Relaxed structures from a DFT study of C on O's site next to Zr on Si's site in SiO2 (P3221)

They can include metastable forms, forms that only their symmetry keeps from distorting, and reference structures, such as a clean host or a free molecule. Many lattices were held, and may come from another functional. Learned potentials proposed many of the starting structures, and made any amorphous part.

A supercell with the defect (1 C, 47 O, 23 Si and 1 Zr atoms, charge +2), relaxed in r2SCAN:
72
Lattice="0 -8.5203 -5.416 0 8.5203 -5.416 9.8384 0 -5.416" pbc="T T T"
O 8.291 0.647 -13.777
O 8.699 3.196 -13.312
O 6.314 -0.858 -13.215
Si 9.679 4.266 -12.6
Si 7.421 0.139 -12.524
O 8.767 5.449 -11.944
O 8.317 -3.133 -11.799
O 6.794 1.405 -11.761
O 3.389 -0.698 -11.502
O 8.308 -0.603 -11.415
O 5.874 3.771 -11.241
Si 8.703 6.68 -10.911
Si 3.749 -2.106 -10.81
Si 8.646 -2.001 -10.688
Si 6.414 2.405 -10.574
O 2.739 2.49 -10.358
O 7.679 -6.087 -10.25
O 5.201 -1.996 -10.134
O 2.626 -2.558 -9.735
O 5.253 1.716 -9.709
O 0.318 1.839 -9.67
O 7.679 6.233 -9.637
O 7.714 2.764 -9.505
O 7.724 -2.327 -9.412
Si 1.182 -2.127 -9.153
Si 3.769 2.039 -9.156
Si 8.684 -6.466 -9.036
Si 6.171 6.606 -9
Si 6.194 -2.347 -8.919
Si 8.866 1.693 -8.798
O 0.241 -3.37 -8.683
O 8.02 0.383 -8.477
O 3.232 0.695 -8.458
O 5.864 -3.796 -8.3
O 5.927 5.115 -8.297
O 3.939 3.274 -8.123
Zr 8.263 4.692 -8.132
O 1.351 -1.076 -7.943
O 6.035 -1.208 -7.769
O 4.015 -5.527 -7.686
C 9.413 2.881 -7.422
Si 7.022 -0.057 -7.26
Si 2.318 0.038 -7.294
Si 4.822 4.32 -7.298
Si 4.926 -4.325 -7.097
O 6.213 1.207 -6.699
O 3.974 -3.131 -6.589
O 1.477 1.236 -6.623
O 3.816 5.344 -6.611
O 1.378 -7.687 -6.547
O 0.402 -5.414 -6.488
O 5.831 3.663 -6.222
O 3.211 -0.642 -6.136
O 7.993 -0.541 -6.073
O 0.655 3.613 -5.947
Si 1.305 -6.517 -5.486
Si 3.762 -1.993 -5.475
Si 6.208 2.27 -5.477
Si 1.308 2.25 -5.391
O 0.303 7.087 -4.922
O 0.344 -1.981 -4.815
O 5.165 -1.573 -4.746
O 2.661 2.579 -4.574
O 0.261 1.53 -4.363
O 2.821 -2.615 -4.32
O 5.167 1.831 -4.343
Si 1.372 -2.406 -3.644
Si 3.779 2.011 -3.54
O 3.305 0.577 -2.974
O 0.865 -3.743 -2.904
O 1.479 -1.267 -2.514
Si 2.426 -0.162 -1.845

A supercell with the defect (1 C, 47 O, 23 Si and 1 Zr atoms, charge +2), relaxed in HSE06:
72
Lattice="0 -8.5203 -5.416 0 8.5203 -5.416 9.8384 0 -5.416" pbc="T T T"
O 8.298 0.669 -13.773
O 8.707 3.216 -13.325
O 6.328 -0.846 -13.226
Si 9.687 4.265 -12.593
Si 7.439 0.135 -12.528
O 8.779 5.441 -11.926
O 8.306 -3.171 -11.797
O 6.826 1.381 -11.73
O 3.369 -0.717 -11.517
O 8.335 -0.638 -11.455
O 5.9 3.756 -11.263
Si 8.698 6.673 -10.904
Si 3.73 -2.115 -10.816
Si 8.637 -2.027 -10.703
Si 6.424 2.4 -10.573
O 2.731 2.486 -10.357
O 7.657 -6.081 -10.236
O 5.17 -1.99 -10.127
O 2.601 -2.566 -9.753
O 5.248 1.726 -9.723
O 0.303 1.858 -9.688
O 7.674 6.224 -9.632
O 7.712 2.766 -9.495
O 7.697 -2.308 -9.436
Si 1.174 -2.114 -9.153
Si 3.771 2.049 -9.163
Si 8.679 -6.449 -9.039
Si 6.173 6.605 -8.992
Si 6.177 -2.333 -8.927
Si 8.866 1.694 -8.801
O 0.231 -3.343 -8.668
O 8.023 0.395 -8.458
O 3.248 0.714 -8.448
O 5.863 -3.778 -8.302
O 5.939 5.123 -8.278
O 3.95 3.291 -8.146
Zr 8.269 4.697 -8.136
O 1.374 -1.062 -7.955
O 6.029 -1.193 -7.782
O 4.027 -5.52 -7.689
C 9.428 2.889 -7.436
Si 7.019 -0.058 -7.257
Si 2.341 0.04 -7.293
Si 4.825 4.32 -7.299
Si 4.941 -4.326 -7.1
O 6.216 1.2 -6.685
O 3.99 -3.146 -6.571
O 1.506 1.227 -6.605
O 3.817 5.333 -6.608
O 1.376 -7.689 -6.544
O 0.41 -5.416 -6.505
O 5.821 3.65 -6.227
O 3.231 -0.657 -6.149
O 7.975 -0.565 -6.074
O 0.65 3.592 -5.948
Si 1.301 -6.515 -5.492
Si 3.764 -2.003 -5.472
Si 6.196 2.267 -5.473
Si 1.305 2.239 -5.383
O 0.286 7.1 -4.911
O 0.327 -2.024 -4.816
O 5.155 -1.585 -4.727
O 2.637 2.585 -4.546
O 0.245 1.517 -4.375
O 5.143 1.835 -4.354
O 2.807 -2.615 -4.332
Si 1.366 -2.407 -3.648
Si 3.771 2.02 -3.534
O 3.305 0.591 -2.961
O 0.884 -3.731 -2.874
O 1.47 -1.243 -2.547
Si 2.417 -0.159 -1.852

A supercell with the defect (1 C, 47 O, 23 Si and 1 Zr atoms, charge +2), relaxed in PBEsol:
72
Lattice="0 -8.5203 -5.416 0 8.5203 -5.416 9.8384 0 -5.416" pbc="T T T"
O 8.288 0.627 -13.801
O 8.685 3.184 -13.297
O 6.295 -0.857 -13.195
Si 9.676 4.264 -12.598
Si 7.424 0.14 -12.523
O 8.755 5.462 -11.962
O 8.294 -3.133 -11.823
O 6.807 1.425 -11.767
O 3.362 -0.679 -11.47
O 8.325 -0.593 -11.408
O 5.868 3.787 -11.215
Si 8.711 6.69 -10.914
Si 3.742 -2.104 -10.802
Si 8.651 -2.011 -10.698
Si 6.423 2.41 -10.56
O 2.762 2.491 -10.379
O 7.704 -6.073 -10.274
O 5.211 -1.991 -10.143
O 2.634 -2.588 -9.712
O 5.27 1.692 -9.691
O 0.34 1.834 -9.657
O 7.685 6.238 -9.634
O 7.724 2.782 -9.483
O 7.742 -2.34 -9.403
Si 3.773 2.024 -9.156
Si 1.177 -2.143 -9.15
Si 8.69 -6.47 -9.039
Si 6.17 6.615 -9
Si 6.2 -2.356 -8.917
Si 8.886 1.7 -8.768
O 0.21 -3.384 -8.699
O 8.029 0.374 -8.488
O 3.223 0.668 -8.476
O 5.874 -3.82 -8.308
O 5.925 5.107 -8.313
Zr 8.233 4.684 -8.151
O 3.922 3.262 -8.112
O 1.328 -1.099 -7.92
O 6.03 -1.218 -7.756
O 4.007 -5.544 -7.666
C 9.412 2.918 -7.404
Si 7.024 -0.053 -7.262
Si 2.301 0.035 -7.294
Si 4.812 4.323 -7.299
Si 4.925 -4.33 -7.093
O 6.198 1.222 -6.72
O 1.352 -7.666 -6.591
O 3.965 -3.119 -6.612
O 1.456 1.253 -6.644
O 3.796 5.362 -6.63
O 0.4 -5.378 -6.468
O 5.829 3.685 -6.208
O 3.195 -0.623 -6.115
O 7.998 -0.512 -6.056
O 0.652 3.632 -5.923
Si 1.314 -6.513 -5.494
Si 3.764 -1.988 -5.478
Si 6.216 2.276 -5.48
Si 1.313 2.255 -5.389
O 0.325 7.099 -4.934
O 0.365 -2.008 -4.846
O 5.175 -1.547 -4.763
O 2.685 2.586 -4.586
O 2.846 -2.637 -4.307
O 0.281 1.52 -4.346
O 5.196 1.818 -4.324
Si 1.38 -2.426 -3.65
Si 3.79 2 -3.538
O 3.317 0.549 -2.988
O 0.874 -3.776 -2.915
O 1.461 -1.282 -2.51
Si 2.415 -0.168 -1.849

A supercell with the defect (1 C, 47 O, 23 Si and 1 Zr atoms, charge +2), relaxed in RPBE:
72
Lattice="0 -8.5203 -5.416 0 8.5203 -5.416 9.8384 0 -5.416" pbc="T T T"
O 8.274 0.602 -13.809
O 8.67 3.158 -13.259
O 6.259 -0.878 -13.189
Si 9.668 4.264 -12.601
Si 7.389 0.135 -12.53
O 8.741 5.469 -11.972
O 8.295 -3.12 -11.809
O 6.739 1.431 -11.813
O 3.385 -0.653 -11.471
O 8.291 -0.566 -11.385
O 5.851 3.809 -11.218
Si 8.717 6.694 -10.911
Si 3.763 -2.082 -10.797
Si 8.654 -1.99 -10.687
Si 6.414 2.418 -10.582
O 2.773 2.5 -10.372
O 7.715 -6.052 -10.267
O 5.253 -1.96 -10.171
O 2.678 -2.567 -9.674
O 5.285 1.7 -9.673
O 0.349 1.829 -9.637
O 7.685 6.233 -9.628
O 7.752 2.772 -9.531
O 7.769 -2.353 -9.377
Si 1.199 -2.15 -9.132
Si 3.776 2.01 -9.143
Si 8.689 -6.481 -9.026
Si 6.154 6.59 -8.999
Si 6.212 -2.349 -8.919
Si 8.914 1.697 -8.796
O 0.257 -3.414 -8.683
O 8.064 0.371 -8.481
O 3.239 0.625 -8.494
O 5.851 -3.818 -8.326
O 5.9 5.077 -8.313
O 3.888 3.228 -8.062
Zr 8.26 4.685 -8.137
O 1.306 -1.104 -7.892
O 6.036 -1.206 -7.754
O 3.984 -5.553 -7.664
C 9.432 2.908 -7.417
Si 2.298 0.036 -7.294
Si 7.039 -0.041 -7.258
Si 4.785 4.312 -7.273
Si 4.898 -4.323 -7.104
O 6.209 1.244 -6.728
O 1.461 1.287 -6.686
O 1.339 -7.677 -6.572
O 3.916 -3.113 -6.638
O 3.768 5.371 -6.624
O 0.416 -5.368 -6.469
O 3.183 -0.602 -6.088
O 5.788 3.697 -6.149
O 8.012 -0.493 -6.04
O 0.672 3.665 -5.919
Si 1.32 -6.512 -5.481
Si 3.749 -1.989 -5.481
Si 6.217 2.277 -5.46
Si 1.341 2.275 -5.409
O 0.381 -1.966 -4.862
O 0.341 7.08 -4.929
O 5.179 -1.563 -4.782
O 2.731 2.607 -4.628
O 0.329 1.509 -4.356
O 2.849 -2.654 -4.298
O 5.224 1.769 -4.292
Si 1.373 -2.429 -3.654
Si 3.795 1.988 -3.545
O 0.842 -3.796 -2.956
O 3.28 0.538 -3.014
O 1.448 -1.308 -2.482
Si 2.406 -0.172 -1.845
